Relaxed point defects in Cu2SnSeS2 (Cmc21)

Each is one defect in a periodic cell, named by the atoms that it adds and removes. Nearby atoms may have rearranged, and its site needn't be the most stable one. Unless it was free, the lattice is the bulk crystal's, which may come from another functional.

One S vacancy (Cu24S23Se12Sn12, charge -2), loosely relaxed in r2SCAN:
71
Lattice="-11.6328 0 0 -5.8164 10.0945 0 0 0 -12.8998" pbc="T T T"
Cu -2.139 1.068 -12.781
Cu -7.915 4.406 -12.825
Cu -3.739 4.412 -12.782
Cu -9.369 7.749 -12.847
S -13.619 7.753 -10.662
S -8.262 3.983 -10.619
S -9.252 7.672 -10.571
S -2.06 1.306 -10.543
S -4.131 4.522 -10.549
Se -5.561 8.857 -10.505
Se -5.691 1.161 -10.437
Se -11.852 4.641 -10.44
Sn -11.236 1.848 -10.159
Sn -6.419 5.712 -10.201
Sn -11.429 8.616 -9.937
Cu -9.715 5.545 -9.661
Cu -14.024 5.698 -9.741
Cu -3.739 2.512 -9.633
Cu -7.857 9.29 -9.645
Cu -7.453 2.333 -9.429
Cu -15.193 8.516 -9.368
Se -11.658 2.06 -7.365
Se -5.883 5.456 -7.39
S -13.712 5.627 -7.417
S -9.597 5.671 -7.377
S -7.884 9.076 -7.368
S -7.844 2.301 -7.264
S -3.754 2.349 -7.346
Se -11.667 8.773 -7.278
S -15.385 9.002 -7.238
Sn -5.762 1.222 -6.652
Sn -11.641 4.543 -6.741
Sn -5.871 7.912 -6.695
Cu -9.598 1.068 -6.497
Cu -9.541 7.772 -6.478
Cu -2.061 1.07 -6.429
Cu -3.779 4.441 -6.441
Cu -7.872 4.47 -6.426
Cu -13.685 7.66 -6.41
S -9.609 1.061 -4.193
S -9.562 7.785 -4.165
S -2.085 1.07 -4.14
S -7.91 4.424 -4.144
S -3.851 4.454 -4.148
Se -11.648 4.645 -4.08
S -13.668 7.73 -4.129
Se -5.815 8.011 -4.058
Se -5.78 1.257 -4.004
Sn -11.665 2.115 -3.441
Sn -11.622 8.79 -3.404
Cu -7.92 2.304 -3.282
Sn -5.896 5.491 -3.34
Cu -15.349 9.059 -3.297
Cu -3.737 2.377 -3.188
Cu -13.773 5.63 -3.208
Cu -9.596 5.694 -3.214
Cu -7.912 9.063 -3.219
S -7.752 2.365 -0.991
S -15.311 8.953 -1.021
S -3.752 2.359 -0.905
S -13.684 5.587 -0.925
S -9.572 5.691 -0.933
S -7.811 9.125 -0.935
Cu -9.48 1.034 -0.761
Se -11.644 2.093 -0.8
Se -11.577 8.777 -0.77
Se -5.85 5.543 -0.706
Sn -5.759 1.253 -0.152
Sn -11.602 4.675 -0.08
Sn -5.758 8.159 -0.062
Cu -13.662 7.692 -0.034

One Se vacancy (Cu24S24Se11Sn12, charge -2), loosely relaxed in r2SCAN:
71
Lattice="-11.6328 0 0 -5.8164 10.0945 0 0 0 -12.8998" pbc="T T T"
Cu -7.907 4.398 -12.867
Cu -3.701 4.422 -12.883
Cu -13.722 7.761 -12.868
Cu -9.54 7.773 -12.882
S -9.64 1.088 -10.676
S -2.068 1.085 -10.694
S -7.937 4.404 -10.583
S -3.775 4.453 -10.592
S -13.694 7.759 -10.59
S -9.578 7.776 -10.601
Se -5.813 1.292 -10.481
Se -5.776 8.038 -10.48
Se -11.649 4.523 -10.445
Sn -5.873 5.457 -9.917
Sn -11.639 8.806 -9.905
Cu -8.001 2.3 -9.7
Cu -3.701 2.334 -9.699
Cu -15.315 9.14 -9.736
Cu -7.916 9.119 -9.747
Cu -13.714 5.674 -9.623
Cu -9.628 5.685 -9.625
Sn -11.698 1.862 -9.367
S -7.878 2.338 -7.393
S -3.677 2.398 -7.401
S -13.548 5.698 -7.35
S -15.394 9.077 -7.428
S -7.85 9.055 -7.445
Se -5.825 5.459 -7.279
S -9.634 5.727 -7.349
Se -11.66 8.839 -7.266
Sn -11.548 4.163 -6.78
Sn -5.761 1.319 -6.731
Sn -5.805 8.011 -6.681
Cu -7.952 4.451 -6.484
Cu -3.632 4.502 -6.495
Cu -13.728 7.777 -6.468
Cu -9.558 7.818 -6.458
Cu -9.247 0.89 -6.362
Cu -2.368 0.877 -6.371
S -9.6 1.084 -4.153
S -2.041 1.066 -4.158
S -7.887 4.436 -4.182
S -3.765 4.467 -4.188
S -13.701 7.783 -4.16
S -9.588 7.801 -4.16
Se -5.786 1.313 -4.084
Se -11.611 4.725 -4.027
Se -5.79 8.033 -4.046
Sn -11.647 2.23 -3.471
Sn -11.654 8.843 -3.452
Sn -5.84 5.464 -3.435
Cu -7.91 2.348 -3.257
Cu -3.721 2.373 -3.249
Cu -13.726 5.687 -3.212
Cu -9.548 5.703 -3.202
Cu -15.356 9.074 -3.212
Cu -7.913 9.05 -3.239
S -7.837 2.326 -0.959
S -3.745 2.351 -0.962
S -7.872 9.023 -0.953
Se -11.643 2.071 -0.857
S -13.659 5.674 -0.915
S -9.583 5.677 -0.907
S -15.37 9.051 -0.936
Se -5.836 5.458 -0.801
Se -11.66 8.822 -0.815
Sn -5.78 1.29 -0.205
Sn -5.795 8.03 -0.205
Sn -11.618 4.605 -0.099
Cu -2.098 1.029 -0.046
Cu -9.498 1.057 -0.034

One Sn vacancy (Cu24S24Se12Sn11, charge -4, atomic moments summing to 1.7 μB), relaxed in r2SCAN:
71
Lattice="-11.6328 0 0 -5.8164 10.0945 0 0 0 -12.8998" pbc="T T T"
Cu -9.454 1.03 -12.859
Cu -2.081 1.034 -12.856
Cu -13.744 7.724 -12.895
Cu -8.043 4.321 -12.768
Cu -3.609 4.359 -12.798
S -9.536 1.023 -10.656
S -2.054 1.044 -10.657
S -13.716 7.717 -10.6
S -9.611 7.745 -10.604
Se -5.744 1.335 -10.456
S -8.027 4.344 -10.47
S -3.679 4.368 -10.484
Se -11.665 4.348 -10.437
Se -5.798 8.182 -10.354
Sn -5.866 5.513 -10.216
Sn -11.665 8.828 -9.919
Cu -7.947 2.207 -9.713
Cu -3.593 2.242 -9.653
Cu -13.577 5.628 -9.691
Cu -9.766 5.627 -9.684
Cu -15.257 9.16 -9.67
Cu -8.032 9.168 -9.704
Se -11.617 2.092 -7.483
S -7.863 2.305 -7.4
S -3.703 2.324 -7.371
Se -5.819 5.495 -7.446
S -13.609 5.692 -7.381
S -9.624 5.701 -7.384
S -15.354 9.068 -7.366
S -7.904 9.066 -7.392
Se -11.661 8.844 -7.273
Sn -5.781 1.321 -6.677
Sn -11.604 4.469 -6.696
Sn -5.814 7.995 -6.736
Cu -7.874 4.444 -6.571
Cu -3.706 4.451 -6.56
Cu -9.609 1.119 -6.481
Cu -1.939 1.107 -6.471
Cu -13.721 7.759 -6.407
Cu -9.539 7.776 -6.443
S -3.814 4.443 -4.282
S -7.872 4.454 -4.293
S -9.561 1.074 -4.171
S -2.05 1.066 -4.17
Se -5.838 8.002 -4.168
Se -11.618 4.636 -4.052
S -13.741 7.744 -4.12
S -9.605 7.789 -4.148
Se -5.767 1.296 -4.034
Sn -11.627 2.107 -3.43
Sn -11.686 8.825 -3.442
Cu -7.896 2.407 -3.295
Cu -3.684 2.423 -3.271
Cu -13.783 5.604 -3.266
Cu -15.453 9.055 -3.257
Cu -7.9 9.055 -3.268
Cu -9.519 5.664 -3.249
Sn -5.861 5.435 -3.143
S -7.842 2.335 -0.996
S -3.725 2.347 -0.973
S -13.669 5.641 -0.958
S -15.399 9.033 -0.962
S -7.868 9.021 -0.969
S -9.599 5.645 -0.946
Se -11.62 2.093 -0.821
Se -11.664 8.837 -0.799
Sn -5.781 1.32 -0.206
Sn -5.811 8.072 -0.057
Sn -11.63 4.638 -0.032
Se -5.847 5.483 -0.048
Cu -9.528 7.737 -0.004

One Sn vacancy (Cu24S24Se12Sn11, charge -2, atomic moments summing to 1.7 μB), loosely relaxed in r2SCAN:
71
Lattice="-11.6328 0 0 -5.8164 10.0945 0 0 0 -12.8998" pbc="T T T"
Cu -7.907 4.393 -12.862
Cu -3.71 4.414 -12.872
Sn -11.634 4.649 -12.893
Cu -13.724 7.747 -12.859
Cu -9.524 7.735 -12.88
Cu -9.477 1.044 -12.83
Cu -2.073 1.055 -12.824
S -9.598 1.044 -10.625
S -2.087 1.063 -10.623
S -7.935 4.368 -10.577
S -3.787 4.455 -10.576
S -9.57 7.736 -10.586
S -13.703 7.754 -10.573
Se -5.775 8.063 -10.463
Se -5.767 1.313 -10.447
Se -11.675 4.389 -10.421
Sn -5.888 5.472 -9.931
Sn -11.626 8.807 -9.899
Cu -7.967 2.227 -9.736
Cu -3.638 2.314 -9.673
Cu -13.626 5.647 -9.695
Cu -9.705 5.599 -9.697
Cu -15.303 9.162 -9.677
Cu -7.966 9.153 -9.724
Se -11.636 2.079 -7.504
S -7.872 2.3 -7.399
S -3.718 2.336 -7.369
S -13.638 5.67 -7.373
S -9.613 5.677 -7.379
S -15.366 9.072 -7.357
S -7.867 9.058 -7.392
Se -5.839 5.461 -7.289
Se -11.656 8.831 -7.268
Sn -5.788 1.306 -6.687
Sn -11.614 4.448 -6.724
Sn -5.803 8.017 -6.704
Cu -9.638 1.129 -6.49
Cu -1.949 1.108 -6.479
Cu -7.919 4.397 -6.483
Cu -3.701 4.427 -6.478
Cu -9.526 7.772 -6.468
Cu -13.726 7.755 -6.428
S -2.057 1.05 -4.173
S -9.599 1.063 -4.174
S -7.895 4.416 -4.179
S -3.781 4.436 -4.166
S -9.579 7.782 -4.161
Se -5.79 1.27 -4.051
Se -11.625 4.647 -4.061
S -13.696 7.77 -4.139
Se -5.794 8.011 -4.055
Sn -11.653 2.116 -3.407
Sn -5.852 5.46 -3.434
Sn -11.641 8.818 -3.43
Cu -7.915 2.315 -3.258
Cu -3.721 2.337 -3.221
Cu -13.736 5.672 -3.208
Cu -9.566 5.687 -3.204
Cu -15.361 9.074 -3.214
Cu -7.914 9.052 -3.222
S -7.839 2.319 -0.96
S -3.734 2.337 -0.933
S -9.605 5.649 -0.915
S -13.662 5.668 -0.918
S -7.873 9.04 -0.927
S -15.357 9.06 -0.928
Se -11.626 2.102 -0.795
Se -5.838 5.475 -0.795
Se -11.645 8.83 -0.794
Sn -5.783 1.302 -0.19
Sn -5.792 8.049 -0.183

One Sn vacancy (Cu24S24Se12Sn11, charge -5, atomic moments summing to 0.8 μB), relaxed in r2SCAN:
71
Lattice="-11.6328 0 0 -5.8164 10.0945 0 0 0 -12.8998" pbc="T T T"
Cu -9.455 1.034 -12.855
Cu -13.741 7.731 -12.894
Cu -9.536 7.746 -12.895
Cu -2.122 1.028 -12.84
Cu -8.043 4.324 -12.769
Cu -3.609 4.355 -12.798
S -9.548 1.034 -10.648
S -2.032 1.056 -10.643
S -13.715 7.696 -10.598
S -9.604 7.74 -10.597
S -8.021 4.344 -10.467
S -3.685 4.362 -10.483
Se -5.749 1.34 -10.442
Se -11.665 4.323 -10.443
Se -5.785 8.188 -10.349
Sn -5.871 5.521 -10.215
Sn -11.667 8.819 -9.943
Cu -7.96 2.212 -9.702
Cu -13.572 5.61 -9.697
Cu -9.779 5.62 -9.698
Cu -15.248 9.155 -9.691
Cu -7.985 9.152 -9.718
Cu -3.588 2.252 -9.644
Se -11.616 2.095 -7.481
S -7.863 2.304 -7.395
S -3.704 2.324 -7.367
Se -5.819 5.495 -7.439
S -13.604 5.694 -7.387
S -9.623 5.7 -7.395
S -15.357 9.073 -7.375
S -7.898 9.073 -7.399
Se -11.662 8.846 -7.288
Sn -5.781 1.318 -6.679
Sn -11.601 4.469 -6.697
Sn -5.811 8.002 -6.74
Cu -7.878 4.44 -6.568
Cu -3.7 4.456 -6.562
Cu -9.613 1.119 -6.474
Cu -1.939 1.108 -6.466
Cu -9.537 7.777 -6.463
Cu -13.721 7.763 -6.414
S -3.811 4.442 -4.285
S -7.875 4.457 -4.29
S -9.556 1.081 -4.163
S -2.045 1.071 -4.164
S -9.607 7.796 -4.161
Se -5.838 8.008 -4.174
S -13.739 7.745 -4.125
Se -5.765 1.291 -4.035
Se -11.618 4.634 -4.049
Sn -11.622 2.106 -3.411
Sn -11.686 8.825 -3.437
Cu -7.882 2.41 -3.288
Cu -3.685 2.422 -3.275
Cu -13.784 5.605 -3.266
Cu -9.521 5.675 -3.251
Cu -15.454 9.054 -3.262
Cu -7.901 9.054 -3.27
Sn -5.86 5.438 -3.145
S -7.844 2.333 -0.993
S -3.736 2.343 -0.979
S -13.666 5.639 -0.958
S -15.408 9.026 -0.97
S -7.871 9.019 -0.976
S -9.605 5.648 -0.947
Se -11.632 2.077 -0.807
Se -11.667 8.842 -0.794
Sn -5.787 1.327 -0.188
Sn -5.815 8.075 -0.06
Sn -11.629 4.627 -0.029
Se -5.846 5.485 -0.047

One Sn vacancy (Cu24S24Se12Sn11, charge -1, atomic moments summing to 0.9 μB), loosely relaxed in r2SCAN:
71
Lattice="-11.6328 0 0 -5.8164 10.0945 0 0 0 -12.8998" pbc="T T T"
Cu -7.908 4.393 -12.86
Cu -3.708 4.421 -12.883
Sn -11.626 4.648 -12.89
Cu -13.727 7.748 -12.864
Cu -9.534 7.735 -12.881
Cu -9.533 1.057 -12.839
Cu -2.092 1.069 -12.827
S -9.585 1.042 -10.635
S -2.115 1.044 -10.638
S -7.928 4.373 -10.574
S -3.768 4.452 -10.583
S -9.582 7.742 -10.588
S -13.712 7.753 -10.585
Se -5.79 8.065 -10.458
Se -5.775 1.321 -10.446
Se -11.67 4.393 -10.41
Sn -5.878 5.471 -9.914
Sn -11.639 8.819 -9.889
Cu -7.955 2.218 -9.75
Cu -3.647 2.307 -9.667
Cu -9.697 5.602 -9.701
Cu -13.615 5.657 -9.696
Cu -7.96 9.146 -9.722
Cu -15.303 9.157 -9.7
Se -11.624 2.075 -7.507
S -7.863 2.309 -7.406
S -3.71 2.341 -7.371
S -13.629 5.673 -7.377
S -9.608 5.673 -7.382
S -15.367 9.068 -7.373
S -7.878 9.056 -7.388
Se -5.836 5.461 -7.274
Se -11.657 8.824 -7.259
Sn -5.787 1.301 -6.68
Sn -11.608 4.442 -6.717
Sn -5.803 8.023 -6.695
Cu -9.619 1.122 -6.5
Cu -1.943 1.113 -6.482
Cu -7.92 4.397 -6.473
Cu -3.692 4.436 -6.48
Cu -9.529 7.765 -6.462
Cu -13.731 7.757 -6.422
S -2.055 1.043 -4.175
S -9.591 1.058 -4.179
S -7.894 4.411 -4.17
S -3.776 4.436 -4.168
S -9.578 7.779 -4.157
S -13.7 7.766 -4.136
Se -5.793 1.274 -4.043
Se -11.624 4.648 -4.05
Se -5.796 8.015 -4.05
Sn -11.646 2.106 -3.413
Sn -5.85 5.458 -3.436
Sn -11.643 8.813 -3.43
Cu -7.917 2.311 -3.246
Cu -3.716 2.337 -3.233
Cu -13.733 5.672 -3.207
Cu -9.562 5.686 -3.199
Cu -15.357 9.075 -3.212
Cu -7.914 9.052 -3.219
S -7.851 2.317 -0.948
S -3.732 2.345 -0.946
S -9.595 5.648 -0.913
S -13.652 5.668 -0.917
S -7.884 9.043 -0.924
S -15.359 9.056 -0.928
Se -11.634 2.103 -0.797
Se -5.834 5.479 -0.792
Se -11.645 8.837 -0.794
Sn -5.786 1.304 -0.194
Sn -5.798 8.047 -0.188

One Sn vacancy (Cu24S24Se12Sn11, charge -3, atomic moments summing to 0.8 μB), loosely relaxed in r2SCAN:
71
Lattice="-11.6328 0 0 -5.8164 10.0945 0 0 0 -12.8998" pbc="T T T"
Cu -7.909 4.394 -12.859
Cu -3.702 4.417 -12.868
Sn -11.633 4.634 -12.887
Cu -9.53 7.745 -12.869
Cu -13.726 7.753 -12.851
Cu -9.482 1.037 -12.819
Cu -2.102 1.044 -12.809
S -9.615 1.065 -10.614
S -2.077 1.072 -10.61
S -7.941 4.349 -10.575
S -3.78 4.453 -10.572
S -13.694 7.737 -10.562
S -9.574 7.715 -10.575
Se -5.772 1.321 -10.441
Se -11.674 4.347 -10.431
Se -5.773 8.104 -10.449
Sn -5.894 5.486 -9.963
Sn -11.625 8.804 -9.927
Cu -7.981 2.229 -9.724
Cu -3.624 2.331 -9.671
Cu -13.604 5.623 -9.7
Cu -9.718 5.577 -9.704
Cu -7.953 9.144 -9.726
Cu -15.302 9.16 -9.702
Se -11.64 2.09 -7.502
S -7.874 2.295 -7.395
S -3.714 2.333 -7.372
S -13.634 5.676 -7.376
S -9.61 5.68 -7.382
S -15.37 9.081 -7.371
S -7.861 9.063 -7.398
Se -5.836 5.46 -7.305
Se -11.657 8.839 -7.281
Sn -5.784 1.308 -6.691
Sn -11.615 4.454 -6.724
Sn -5.796 8.02 -6.713
Cu -9.65 1.131 -6.49
Cu -1.949 1.108 -6.476
Cu -7.914 4.396 -6.487
Cu -3.698 4.428 -6.487
Cu -9.529 7.779 -6.482
Cu -13.726 7.762 -6.439
S -9.599 1.069 -4.173
S -2.049 1.056 -4.17
S -7.891 4.417 -4.18
S -3.778 4.441 -4.172
S -9.578 7.784 -4.172
Se -11.621 4.644 -4.062
S -13.692 7.774 -4.147
Se -5.793 8.009 -4.055
Se -5.79 1.266 -4.045
Sn -11.649 2.121 -3.379
Sn -5.849 5.461 -3.426
Sn -11.639 8.813 -3.42
Cu -7.916 2.318 -3.248
Cu -3.72 2.344 -3.227
Cu -13.73 5.674 -3.212
Cu -9.566 5.69 -3.206
Cu -15.36 9.074 -3.221
Cu -7.911 9.052 -3.228
S -7.846 2.311 -0.952
S -3.739 2.336 -0.941
S -13.656 5.67 -0.919
S -9.607 5.652 -0.914
S -7.872 9.035 -0.938
S -15.369 9.053 -0.939
Se -11.637 2.079 -0.776
Se -5.835 5.468 -0.788
Se -11.649 8.829 -0.781
Sn -5.783 1.312 -0.171
Sn -5.795 8.059 -0.174

One interstitial S atom (Cu24S25Se12Sn12, charge -2), relaxed in r2SCAN:
73
Lattice="-11.6328 0 0 -5.8164 10.0945 0 0 0 -12.8998" pbc="T T T"
Cu -1.953 1.055 -12.883
Cu -7.888 4.398 -12.889
Cu -13.627 7.759 -12.859
Cu -9.541 7.757 -12.865
Cu -9.318 0.778 -12.683
S -11.479 0.606 -12.038
S -2.457 0.969 -10.651
Se -11.624 4.318 -10.582
S -7.877 4.404 -10.6
S -3.792 4.44 -10.638
S -13.636 7.603 -10.603
S -9.617 7.671 -10.598
S -9.073 0.86 -10.468
Se -5.754 1.28 -10.451
Se -5.781 7.938 -10.383
Sn -11.649 8.786 -9.93
Sn -5.846 5.429 -9.822
Sn -11.674 1.567 -9.724
Cu -13.623 5.505 -9.733
Cu -9.673 5.545 -9.732
Cu -7.956 9.032 -9.727
Cu -7.754 2.386 -9.586
Cu -3.787 2.426 -9.62
Cu -15.262 8.907 -9.63
S -13.705 5.686 -7.452
S -3.755 2.395 -7.364
S -9.556 5.684 -7.444
S -7.874 9.038 -7.435
S -15.401 9.061 -7.37
S -7.845 2.352 -7.329
Se -11.656 8.826 -7.289
Se -5.85 5.447 -7.201
Se -11.663 2.164 -6.701
Sn -5.822 8.013 -6.652
Sn -5.779 1.285 -6.641
Sn -11.624 4.748 -6.648
Cu -2.213 0.981 -6.467
Cu -13.725 7.765 -6.484
Cu -9.537 7.773 -6.497
Cu -9.428 1.014 -6.418
Cu -7.936 4.431 -6.378
Cu -3.69 4.467 -6.391
S -2.229 1.018 -4.175
S -13.712 7.813 -4.202
S -9.574 7.798 -4.204
S -9.567 1.063 -4.124
S -7.908 4.401 -4.095
S -3.803 4.459 -4.104
Se -11.656 4.909 -4.088
Se -5.861 1.28 -4.016
Sn -11.744 2.267 -4.003
Se -5.8 8.037 -4.026
Sn -11.644 8.811 -3.452
Sn -5.875 5.492 -3.358
Cu -15.362 9.089 -3.252
Cu -7.916 9.051 -3.259
Cu -3.811 2.34 -3.199
Cu -9.546 5.732 -3.187
Cu -13.787 5.759 -3.194
Cu -7.975 2.316 -3.131
Se -11.864 2.35 -1.416
S -15.264 8.934 -1.012
S -7.93 8.983 -1.007
S -7.892 2.267 -0.857
S -3.73 2.33 -0.921
S -13.699 5.716 -0.92
S -9.575 5.681 -0.918
Se -5.846 5.563 -0.755
Se -11.617 8.842 -0.81
Sn -5.776 1.303 -0.168
Sn -11.644 4.608 -0.249
Sn -5.794 8.232 -0.109
Cu -3.734 4.417 -0.039

One interstitial S atom (Cu24S25Se12Sn12, charge -1, atomic moments summing to 0.8 μB), loosely relaxed in r2SCAN:
73
Lattice="-11.6328 0 0 -5.8164 10.0945 0 0 0 -12.8998" pbc="T T T"
Cu -1.947 1.071 -12.873
Cu -7.892 4.393 -12.888
Cu -9.539 7.745 -12.875
Cu -13.635 7.766 -12.862
Cu -9.309 0.779 -12.69
S -11.467 0.592 -12.05
S -2.403 1.009 -10.618
Se -11.628 4.348 -10.558
S -7.89 4.399 -10.602
S -3.808 4.438 -10.638
S -13.63 7.594 -10.612
S -9.623 7.69 -10.606
S -9.068 0.855 -10.471
Se -5.746 1.266 -10.46
Se -5.784 7.941 -10.38
Sn -11.65 8.784 -9.918
Sn -11.628 1.625 -9.769
Sn -5.863 5.43 -9.818
Cu -13.637 5.505 -9.728
Cu -9.67 5.571 -9.733
Cu -7.967 9.049 -9.724
Cu -7.743 2.385 -9.583
Cu -3.797 2.423 -9.617
Cu -15.25 8.899 -9.62
S -3.769 2.377 -7.365
S -13.717 5.677 -7.444
S -9.559 5.698 -7.445
S -7.873 9.04 -7.435
S -15.391 9.065 -7.369
S -7.845 2.348 -7.325
Se -11.667 8.826 -7.282
Se -5.849 5.441 -7.188
Se -11.671 2.17 -6.72
Sn -11.626 4.754 -6.662
Sn -5.819 8.015 -6.658
Sn -5.793 1.277 -6.642
Cu -2.215 0.981 -6.465
Cu -13.727 7.757 -6.471
Cu -9.539 7.78 -6.497
Cu -9.444 1.023 -6.414
Cu -7.943 4.435 -6.383
Cu -3.699 4.438 -6.39
S -2.225 1.004 -4.18
S -13.712 7.818 -4.201
S -9.58 7.796 -4.203
S -9.579 1.058 -4.122
S -7.905 4.399 -4.102
S -3.799 4.448 -4.104
Se -11.653 4.908 -4.08
Se -5.862 1.284 -4.014
Sn -11.748 2.255 -3.997
Se -5.807 8.036 -4.032
Sn -5.871 5.482 -3.364
Sn -11.643 8.813 -3.449
Cu -15.357 9.085 -3.251
Cu -3.791 2.332 -3.189
Cu -9.539 5.732 -3.188
Cu -13.783 5.761 -3.204
Cu -7.932 9.049 -3.24
Cu -7.977 2.315 -3.143
Se -11.867 2.346 -1.408
S -15.261 8.946 -1.018
S -7.927 8.993 -0.99
S -7.888 2.261 -0.863
S -3.724 2.326 -0.912
S -13.703 5.73 -0.927
S -9.583 5.675 -0.921
Se -5.847 5.541 -0.755
Se -11.613 8.838 -0.822
Sn -5.775 1.29 -0.175
Sn -11.652 4.597 -0.244
Sn -5.788 8.209 -0.117
Cu -3.729 4.421 -0.041

One interstitial Se atom (Cu24S24Se13Sn12, charge -2), loosely relaxed in r2SCAN:
73
Lattice="-11.6328 0 0 -5.8164 10.0945 0 0 0 -12.8998" pbc="T T T"
Cu -7.855 4.555 -12.832
Cu -13.473 7.671 -12.824
Cu -9.431 7.699 -12.844
Se -10.775 1.136 -12.204
S -8.953 0.62 -10.716
S -2.304 1.059 -10.672
S -7.929 4.385 -10.57
S -3.832 4.426 -10.625
S -13.581 7.512 -10.577
S -9.564 7.723 -10.578
Se -11.634 4.436 -10.521
Se -5.711 1.275 -10.421
Se -5.762 8.031 -10.375
Sn -5.882 5.463 -9.882
Sn -11.638 8.774 -9.927
Sn -11.713 1.735 -9.75
Cu -7.842 2.286 -9.692
Cu -13.686 5.439 -9.656
Cu -9.668 5.617 -9.679
Cu -7.927 9.106 -9.726
Cu -3.741 2.415 -9.582
Cu -15.22 8.822 -9.611
S -7.911 2.336 -7.4
S -13.722 5.608 -7.384
S -9.611 5.683 -7.397
S -15.371 9.04 -7.357
S -7.874 9.041 -7.415
S -3.813 2.366 -7.326
Se -11.663 8.808 -7.287
Se -5.869 5.451 -7.242
Sn -5.862 1.262 -6.683
Sn -5.813 8.015 -6.653
Se -11.701 2.099 -6.635
Sn -11.642 4.677 -6.567
Cu -13.706 7.708 -6.49
Cu -9.536 7.777 -6.486
Cu -9.458 1.01 -6.41
Cu -2.271 0.958 -6.411
Cu -7.938 4.424 -6.439
Cu -3.77 4.444 -6.364
S -7.898 4.486 -4.159
S -13.673 7.712 -4.213
S -9.604 7.775 -4.189
S -9.558 1.013 -4.09
S -2.297 1.007 -4.122
Se -5.895 1.259 -4.065
S -3.862 4.464 -4.09
Se -11.656 4.773 -3.969
Se -5.838 8.063 -4.024
Sn -11.753 2.115 -3.887
Sn -11.665 8.794 -3.437
Cu -7.961 2.398 -3.296
Sn -5.891 5.53 -3.291
Cu -15.317 8.993 -3.301
Cu -3.905 2.351 -3.198
Cu -13.802 5.685 -3.161
Cu -9.558 5.724 -3.175
Cu -7.994 9.043 -3.206
Se -12.289 2.266 -1.268
S -15.088 8.788 -1.079
S -7.825 2.551 -1.044
S -3.995 2.388 -0.92
S -13.713 5.641 -0.892
S -9.638 5.652 -0.905
S -7.904 9.055 -0.936
Se -11.507 8.781 -0.82
Se -5.865 5.768 -0.719
Cu -8.61 0.647 -0.175
Sn -11.679 4.53 -0.185
Sn -5.968 1.255 -0.148
Sn -5.667 8.533 -0.082
Cu -2.452 0.991 -0.025
Cu -3.862 4.483 -0.027

One interstitial Cu atom (Cu25S24Se12Sn12, charge +1), relaxed in r2SCAN:
73
Lattice="-11.6328 0 0 -5.8164 10.0945 0 0 0 -12.8998" pbc="T T T"
Cu -7.958 4.363 -12.887
Cu -13.724 7.765 -12.891
Cu -3.105 2.624 -11.764
S -2.014 1.021 -10.58
S -9.571 1.051 -10.615
S -7.914 4.382 -10.612
S -3.737 4.497 -10.564
S -13.704 7.809 -10.613
S -9.6 7.774 -10.623
Se -5.803 1.28 -10.487
Se -11.623 4.666 -10.49
Se -5.794 8.028 -10.487
Sn -11.592 2.123 -9.857
Sn -5.894 5.468 -9.89
Sn -11.649 8.809 -9.865
Cu -7.926 2.307 -9.66
Cu -9.543 5.696 -9.66
Cu -7.947 8.965 -9.657
Cu -13.683 5.757 -9.641
Cu -15.362 9.074 -9.649
Cu -3.827 2.33 -9.48
S -7.853 2.314 -7.377
S -13.661 5.694 -7.371
S -9.554 5.688 -7.38
S -7.854 9.03 -7.385
S -15.367 9.064 -7.372
S -3.732 2.337 -7.275
Se -5.836 5.437 -7.27
Se -11.647 2.082 -7.245
Se -11.652 8.807 -7.249
Sn -11.602 4.65 -6.662
Sn -5.779 7.999 -6.675
Sn -5.805 1.264 -6.648
Cu -9.529 7.774 -6.464
Cu -2.065 1.005 -6.432
Cu -9.517 1.053 -6.448
Cu -7.904 4.397 -6.429
Cu -3.703 4.461 -6.448
Cu -13.721 7.769 -6.426
S -2.058 1.02 -4.153
S -9.578 1.056 -4.163
S -7.888 4.409 -4.151
S -3.766 4.449 -4.165
S -13.705 7.786 -4.15
S -9.592 7.774 -4.176
Se -5.798 1.281 -4.03
Se -11.604 4.652 -4.04
Se -5.788 8.018 -4.047
Sn -11.644 2.091 -3.467
Sn -5.842 5.461 -3.451
Sn -11.647 8.816 -3.453
Cu -3.709 2.346 -3.335
Cu -13.725 5.69 -3.263
Cu -7.928 9.019 -3.266
Cu -7.92 2.317 -3.247
Cu -9.54 5.701 -3.215
Cu -15.359 9.071 -3.21
S -7.888 2.309 -0.959
S -3.8 2.313 -0.994
S -13.662 5.708 -0.978
S -7.873 8.948 -0.981
S -9.58 5.678 -0.934
S -15.372 9.06 -0.932
Se -11.637 2.078 -0.84
Se -5.896 5.453 -0.814
Se -11.652 8.796 -0.823
Sn -5.858 1.241 -0.233
Sn -11.626 4.63 -0.225
Sn -5.779 8.004 -0.216
Cu -1.976 0.886 -0.104
Cu -3.773 4.608 -0.075
Cu -9.53 1.047 -0.004
Cu -9.547 7.755 -0.005
